Relaxed point defects in Na3AuS2 (R-3c)

Each is one defect in a periodic cell, named by the atoms that it adds and removes. Nearby atoms may have rearranged, and its site needn't be the most stable one. Unless it was free, the lattice is the bulk crystal's, which may come from another functional.

One S vacancy (Au8Na24S15, charge -2), relaxed in r2SCAN:
47
Lattice="0 8.7671 5.5618 7.5925 -4.3835 5.5618 7.5925 4.3835 -5.5618" pbc="T T T"
Au 7.561 4.413 -3.634
Na 6.522 2.552 -1.491
Na 9.761 4.387 -1.525
Na 6.366 6.237 -1.487
S 3.826 2.179 -0.511
S 11.358 2.21 -0.495
S 7.587 8.733 -0.514
S 7.581 4.416 0.342
Na 1.71 2.231 1.295
Na 9.179 2.195 1.308
Na 4.873 4.099 1.325
Na 8.698 6.896 1.315
Na 5.418 8.751 1.344
Na 8.811 10.592 1.267
Na 4.846 0.268 1.351
Na 12.296 0.376 1.379
Na 12.479 4.045 1.378
S 7.579 -0.027 2.26
S 3.776 6.598 2.305
S 11.415 6.57 2.278
Au 7.615 4.383 2.667
S 3.829 2.199 3.201
S 11.246 2.252 3.226
S 7.626 8.786 3.181
Na 9.755 -0.006 4.1
Na 6.552 1.849 4.119
Na 2.74 4.706 4.103
Na 10.301 4.753 4.122
Na 5.973 6.56 4.1
Na 10.326 8.448 4.097
Na 6.554 -2.079 4.283
Na 13.687 6.719 4.257
Na 2.465 8.467 4.382
S 7.615 4.374 4.983
Au 3.84 2.233 5.523
Au 7.591 8.742 5.503
Au 11.276 2.23 5.551
S 7.629 0.003 5.967
S 3.922 6.471 5.961
S 11.387 6.554 5.967
Na 8.625 2.583 7.014
Na 5.541 4.374 6.958
Na 8.625 6.169 6.978
Au 7.594 -0.066 8.288
Au 3.802 6.576 8.298
Au 11.428 6.59 8.289
S 7.579 4.393 8.815

One Na vacancy (Au8Na23S16, charge -1), loosely relaxed in r2SCAN:
47
Lattice="0 8.7671 5.5618 7.5925 -4.3835 5.5618 7.5925 4.3835 -5.5618" pbc="T T T"
S 7.507 4.363 -3.298
Au 11.394 2.189 -2.753
Na 6.579 2.542 -1.379
Na 6.578 6.223 -1.421
S 11.483 2.059 -0.454
S 3.796 2.191 -0.475
S 7.599 8.783 -0.471
Au 7.599 0.005 -0.007
S 7.511 4.403 0.516
Na 9.27 2.317 1.242
Na 12.444 4.039 1.304
Na 8.683 6.844 1.316
Na 12.438 0.27 1.403
Na 4.847 4.116 1.36
Na 5.457 8.765 1.388
Na 4.851 0.347 1.463
Na 1.675 2.069 1.535
Na 8.673 10.689 1.451
S 7.607 0.017 2.309
S 11.373 6.535 2.286
S 3.779 6.629 2.306
Au 0.003 4.379 2.776
Au 7.54 4.399 2.818
Au 3.795 10.93 2.782
S 11.392 2.193 3.247
S 3.897 2.325 3.221
S 7.604 8.747 3.246
Na 10.283 4.695 4.128
Na 6.527 -1.894 4.152
Na 9.75 0.002 4.17
Na 6.528 1.888 4.185
Na 2.726 4.729 4.176
Na 5.942 6.583 4.172
Na 13.532 6.566 4.161
Na 10.32 8.416 4.163
Na 2.688 8.46 4.198
S 7.591 4.399 5.126
Au 3.805 2.195 5.528
Au 15.13 8.749 5.519
Au 11.387 2.222 5.552
S 7.61 -0.019 6.025
S 11.377 6.519 6.025
S 3.781 6.616 6.042
Na 8.668 2.51 6.944
Na 5.383 4.382 6.946
Na 8.669 6.254 6.945
S 7.593 4.365 8.755

One interstitial S atom (Au8Na24S17, charge -2), relaxed in r2SCAN:
49
Lattice="0 8.7671 5.5618 7.5925 -4.3835 5.5618 7.5925 4.3835 -5.5618" pbc="T T T"
S 7.643 4.353 -3.236
Na 6.42 2.533 -1.429
Na 9.773 4.466 -1.325
Na 6.635 6.295 -1.302
S 11.335 2.258 -0.5
S 3.712 2.148 -0.423
S 8.508 8.569 -0.391
Au 0.031 -0.012 0.019
Au 7.477 -0.004 0.029
S 7.551 4.29 0.495
Na 9.105 2.073 1.35
Na 4.793 4.115 1.258
Na 5.41 8.924 1.289
Na 8.812 10.579 1.347
Na 4.836 0.391 1.391
Na 12.483 0.385 1.371
Na 1.63 2.273 1.542
Na 8.603 6.825 1.548
Na 12.375 4.073 1.67
S 3.908 6.707 2.192
S 7.408 -0.078 2.34
S 11.237 6.805 2.269
Au 3.837 -2.109 2.758
Au 11.264 -2.076 2.836
Au 7.546 4.321 2.807
Au 0.198 4.377 2.956
S 10.984 1.679 3.137
S 3.906 2.198 3.216
S 7.542 8.839 3.283
Na 3.112 4.817 3.99
Na 5.976 6.629 4.092
Na 13.384 6.709 4.103
Na 2.758 8.437 4.119
Na 10.329 4.791 4.221
Na 10.225 8.577 4.168
Na 6.452 -1.86 4.276
Na 9.498 -0.134 4.325
Na 6.469 1.803 4.288
S 12.89 4.175 4.276
S 7.571 4.386 5.111
Au 11.317 2.117 5.406
Au 3.737 2.312 5.528
S 3.943 6.693 6.011
S 11.189 6.848 6.109
S 7.432 -0.025 6.174
Na 5.421 4.427 6.93
Na 8.736 2.396 6.959
Na 8.584 6.277 6.983
S 7.593 4.388 8.833

One interstitial Au atom (Au9Na24S16, charge +1), loosely relaxed in r2SCAN:
49
Lattice="0 8.7671 5.5618 7.5925 -4.3835 5.5618 7.5925 4.3835 -5.5618" pbc="T T T"
S 7.538 4.33 -3.324
Au 7.588 8.707 -2.807
Na 6.552 2.513 -1.369
Na 9.708 4.363 -1.442
Na 6.482 6.129 -1.414
S 3.797 2.172 -0.517
S 11.384 2.196 -0.503
S 7.594 8.608 -0.493
Au 7.643 -0.019 0.049
Au 3.863 6.653 0.05
S 7.59 4.336 0.462
Na 1.608 2.123 1.32
Na 12.423 4.056 1.349
Na 4.892 0.309 1.388
Na 12.472 0.385 1.369
Na 9.262 2.185 1.396
Na 4.859 4.042 1.37
Na 8.603 6.811 1.434
Na 8.597 10.608 1.384
S 11.299 6.591 2.214
S 7.62 0.015 2.345
S 3.749 6.497 2.361
Na 5.204 8.663 2.455
Au 11.309 -2.114 2.766
Au 7.579 4.32 2.765
S 3.744 2.171 3.181
S 11.427 2.23 3.288
S 7.687 8.721 3.314
Na 13.681 6.775 3.384
Na 6.498 -1.83 4.147
Na 2.723 4.677 4.142
Na 10.288 4.697 4.102
Na 10.355 8.489 4.086
Na 9.761 0.094 4.215
Na 6.456 1.856 4.165
Na 2.585 8.428 4.247
Na 6 6.44 4.262
S 7.592 4.328 5.073
Au 3.719 2.192 5.477
Au 15.109 8.739 5.487
Au 13.182 5.302 5.555
S 7.58 0.02 6.029
S 3.754 6.587 6.004
S 11.296 6.613 6.013
Na 5.364 4.449 6.811
Na 8.743 2.526 6.876
Na 8.603 6.257 6.918
Au 3.772 6.587 8.311
S 7.617 4.491 8.735

Au in place of one Na atom (Au9Na23S16, charge +2), loosely relaxed in r2SCAN:
48
Lattice="0 8.7671 5.5618 7.5925 -4.3835 5.5618 7.5925 4.3835 -5.5618" pbc="T T T"
S 7.615 4.484 -3.099
Na 6.498 2.372 -1.437
Au 9.484 4.399 -1.395
Na 6.491 6.373 -1.348
S 3.797 2.139 -0.48
S 11.127 2.744 -0.529
S 7.591 8.796 -0.455
Au 3.796 6.543 -0.008
Au 11.35 6.465 -0.01
Au 0.142 0.11 0.145
S 7.618 4.263 0.305
Na 4.947 0.243 1.249
Na 4.9 4.032 1.245
Na 9.246 2.059 1.42
Na 1.665 2.321 1.353
Na 8.683 6.931 1.373
Na 5.407 8.763 1.395
Na 8.677 10.604 1.398
Na 12.485 0.361 1.519
Na 12.537 4.14 1.525
S 7.595 -0.02 2.276
S 3.805 6.438 2.295
S 11.445 6.667 2.263
Au 7.734 4.284 2.623
Au 11.394 -2.157 2.775
Au 3.749 -2.08 2.784
Au 0.028 4.419 2.804
S 11.39 2.242 3.248
S 7.598 8.725 3.226
S 3.546 1.637 3.309
Na 6.519 -1.779 4.137
Na 5.978 6.525 4.105
Na 10.291 8.489 4.084
Na 9.733 -0.002 4.163
Na 6.528 1.779 4.198
Na 10.376 4.775 4.17
Na 13.588 6.61 4.21
Na 2.782 8.363 4.163
Na 2.693 4.667 4.258
S 7.609 4.342 4.92
Au 7.618 8.718 5.529
S 11.417 6.711 6.034
S 7.597 0.007 6.057
S 3.836 6.496 6.068
Na 8.676 2.508 6.947
Na 5.494 4.402 6.933
Na 8.69 6.252 6.935
S 7.604 4.432 8.972
